Relaxed crystal structures

Cu2Au5 (C2/c), relaxed in r2SCAN:
{"group": "C2/c", "cell": {"a": 12.762, "b": 4.788, "c": 7.34, "beta": 93.38}, "sites": [["Cu", "8f", 0.0733, 0.1846, 0.1047], ["Au", "4e", 0, 0.7074, 0.25], ["Au", "8f", 0.1295, 0.3154, 0.4566], ["Au", "8f", 0.2153, 0.173, 0.8221]]}

RbCuAu4 (P-6m2), relaxed in r2SCAN:
{"group": "P-6m2", "cell": {"a": 5.893, "c": 4.216}, "sites": [["Rb", "1a", 0, 0, 0], ["Cu", "1c", "1/3", "2/3", 0], ["Au", "1e", "2/3", "1/3", 0], ["Au", "3k", 0.4932, 0.5068, 0.5]]}

RbCuAu4 (Cmmm), relaxed in r2SCAN:
{"group": "Cmmm", "cell": {"a": 6.042, "b": 9.637, "c": 4.314}, "sites": [["Rb", "2a", 0, 0, 0], ["Cu", "2c", 0.5, 0, 0.5], ["Au", "4f", 0.25, 0.25, 0.5], ["Au", "4i", 0, 0.3494, 0]]}

CsCuAu4 (Cmmm), relaxed in r2SCAN:
{"group": "Cmmm", "cell": {"a": 6.422, "b": 9.956, "c": 4.161}, "sites": [["Cs", "2a", 0, 0, 0], ["Cu", "2c", 0.5, 0, 0.5], ["Au", "4f", 0.25, 0.25, 0.5], ["Au", "4i", 0, 0.3491, 0]]}

KCuAu4 (Cmmm), relaxed in r2SCAN:
{"group": "Cmmm", "cell": {"a": 5.862, "b": 9.438, "c": 4.377}, "sites": [["K", "2a", 0, 0, 0], ["Cu", "2c", 0.5, 0, 0.5], ["Au", "4f", 0.25, 0.25, 0.5], ["Au", "4i", 0, 0.3481, 0]]}

K3Cu2Au12 (Cmmm), relaxed in r2SCAN:
{"group": "Cmmm", "cell": {"a": 5.809, "b": 28.432, "c": 4.361}, "sites": [["K", "2a", 0, 0, 0], ["K", "4i", 0, 0.3336, 0], ["Cu", "4j", 0, 0.1664, 0.5], ["Au", "4i", 0, 0.4496, 0], ["Au", "4i", 0, 0.1151, 0], ["Au", "4i", 0, 0.2167, 0], ["Au", "8q", 0.2555, 0.0843, 0.5], ["Au", "4f", 0.25, 0.25, 0.5]]}

K7Cu5Au24 (Immm), relaxed in r2SCAN:
{"group": "Immm", "cell": {"a": 5.817, "b": 58.902, "c": 4.407}, "sites": [["K", "2a", 0, 0, 0], ["K", "4h", 0, 0.4198, 0.5], ["K", "4g", 0, 0.1598, 0], ["K", "4h", 0, 0.2581, 0.5], ["Cu", "2d", 0.5, 0, 0.5], ["Cu", "4h", 0, 0.0801, 0.5], ["Cu", "4g", 0, 0.3396, 0], ["Au", "4h", 0, 0.4756, 0.5], ["Au", "4g", 0, 0.0558, 0], ["Au", "4g", 0, 0.1043, 0], ["Au", "4h", 0, 0.3635, 0.5], ["Au", "4h", 0, 0.3147, 0.5], ["Au", "4g", 0, 0.2131, 0], ["Au", "8n", 0.25, 0.46, 0], ["Au", "8n", 0.2499, 0.3797, 0], ["Au", "8n", 0.2459, 0.2985, 0]]}

K7Cu6Au22 (C2/m), relaxed in r2SCAN:
{"group": "C2/m", "cell": {"a": 9.37, "b": 5.756, "c": 27.554, "beta": 96.48}, "sites": [["K", "2a", 0, 0, 0], ["K", "4i", 0.0537, 0, 0.1613], ["K", "4i", 0.1072, 0, 0.3229], ["K", "4i", 0.1611, 0, 0.4749], ["Cu", "4i", 0.527, 0, 0.081], ["Cu", "4i", 0.5806, 0, 0.2427], ["Cu", "4i", 0.6337, 0, 0.4022], ["Au", "4i", 0.348, 0, 0], ["Au", "4i", 0.4016, 0, 0.1619], ["Au", "4i", 0.7062, 0, 0.1618], ["Au", "4i", 0.4544, 0, 0.3235], ["Au", "4i", 0.7603, 0, 0.3234], ["Au", "8j", 0.2773, 0.2502, 0.0811], ["Au", "8j", 0.3305, 0.2498, 0.2427], ["Au", "8j", 0.3855, 0.2503, 0.4063]]}

KCuAu6 (C2/m), relaxed in r2SCAN:
{"group": "C2/m", "cell": {"a": 13.134, "b": 4.351, "c": 5.724, "beta": 103.86}, "sites": [["K", "2a", 0, 0, 0], ["Cu", "2d", 0, 0.5, 0.5], ["Au", "4i", 0.1093, 0, 0.5724], ["Au", "4i", 0.7045, 0, 0.8555], ["Au", "4i", 0.6745, 0, 0.328]]}

K3Cu2Au11 (P21/m), relaxed in r2SCAN:
{"group": "P2_1/m", "cell": {"a": 5.796, "b": 4.402, "c": 26.386, "beta": 92.75}, "sites": [["K", "2e", 0.1699, 0.25, 0.1173], ["K", "2e", 0.7069, 0.25, 0.2983], ["K", "2e", 0.2463, 0.25, 0.4817], ["Cu", "2e", 0.6624, 0.75, 0.1209], ["Cu", "2e", 0.2068, 0.75, 0.2996], ["Au", "2e", 0.8916, 0.75, 0.0224], ["Au", "2e", 0.3838, 0.75, 0.0372], ["Au", "2e", 0.6706, 0.25, 0.0667], ["Au", "2e", 0.6812, 0.25, 0.1734], ["Au", "2e", 0.938, 0.75, 0.2101], ["Au", "2e", 0.4387, 0.75, 0.2105], ["Au", "2e", 0.1956, 0.25, 0.2458], ["Au", "2e", 0.219, 0.25, 0.355], ["Au", "2e", 0.9805, 0.75, 0.3913], ["Au", "2e", 0.4736, 0.75, 0.3913], ["Au", "2e", 0.733, 0.25, 0.4178]]}

K3Cu2Au11 (P21/m), relaxed in PBEsol:
{"group": "P2_1/m", "cell": {"a": 5.715, "b": 4.379, "c": 26.16, "beta": 92.48}, "sites": [["K", "2e", 0.1761, 0.25, 0.117], ["K", "2e", 0.7099, 0.25, 0.2978], ["K", "2e", 0.2464, 0.25, 0.4819], ["Cu", "2e", 0.6682, 0.75, 0.1209], ["Cu", "2e", 0.2102, 0.75, 0.2994], ["Au", "2e", 0.8931, 0.75, 0.0221], ["Au", "2e", 0.3907, 0.75, 0.0362], ["Au", "2e", 0.6766, 0.25, 0.067], ["Au", "2e", 0.6869, 0.25, 0.174], ["Au", "2e", 0.9429, 0.75, 0.2099], ["Au", "2e", 0.443, 0.75, 0.2103], ["Au", "2e", 0.1994, 0.25, 0.245], ["Au", "2e", 0.2211, 0.25, 0.3554], ["Au", "2e", 0.9812, 0.75, 0.3905], ["Au", "2e", 0.4753, 0.75, 0.3905], ["Au", "2e", 0.7335, 0.25, 0.4165]]}

K3Cu2Au11 (C2/m), relaxed in r2SCAN:
{"group": "C2/m", "cell": {"a": 9.546, "b": 5.815, "c": 35.805, "beta": 94.91}, "sites": [["K", "2a", 0, 0, 0], ["K", "4i", 0.0407, 0, 0.1228], ["K", "4i", 0.0795, 0, 0.2451], ["K", "4i", 0.1205, 0, 0.3679], ["K", "4i", 0.158, 0, 0.4813], ["Cu", "4i", 0.5202, 0, 0.0614], ["Cu", "4i", 0.5598, 0, 0.1842], ["Cu", "4i", 0.6006, 0, 0.3072], ["Au", "4i", 0.6442, 0, 0.4349], ["Au", "2d", 0.5, 0, 0.5], ["Au", "4i", 0.349, 0, 0], ["Au", "4i", 0.3898, 0, 0.1227], ["Au", "4i", 0.6915, 0, 0.1228], ["Au", "4i", 0.4287, 0, 0.2457], ["Au", "4i", 0.7305, 0, 0.2454], ["Au", "4i", 0.4654, 0, 0.3678], ["Au", "4i", 0.7762, 0, 0.3686], ["Au", "8j", 0.2706, 0.2502, 0.0614], ["Au", "8j", 0.3105, 0.2497, 0.1842], ["Au", "8j", 0.3493, 0.2504, 0.3068], ["Au", "8j", 0.3925, 0.2505, 0.4319]]}

K3Cu2Au11 (Immm), relaxed in r2SCAN:
{"group": "Immm", "cell": {"a": 5.808, "b": 78.292, "c": 4.417}, "sites": [["K", "2a", 0, 0, 0], ["K", "4h", 0, 0.4376, 0.5], ["K", "4g", 0, 0.1224, 0], ["K", "4h", 0, 0.3178, 0.5], ["K", "4g", 0, 0.2439, 0], ["Cu", "4h", 0, 0.0622, 0.5], ["Cu", "4g", 0, 0.3777, 0], ["Cu", "4h", 0, 0.1827, 0.5], ["Au", "2d", 0.5, 0, 0.5], ["Au", "4h", 0, 0.4792, 0.5], ["Au", "4g", 0, 0.0435, 0], ["Au", "4g", 0, 0.0805, 0], ["Au", "4h", 0, 0.3959, 0.5], ["Au", "4h", 0, 0.3594, 0.5], ["Au", "4g", 0, 0.1647, 0], ["Au", "4g", 0, 0.2014, 0], ["Au", "4h", 0, 0.2777, 0.5], ["Au", "8n", 0.2499, 0.4674, 0], ["Au", "8n", 0.2496, 0.4079, 0], ["Au", "8n", 0.2502, 0.3475, 0], ["Au", "8n", 0.2534, 0.2866, 0]]}
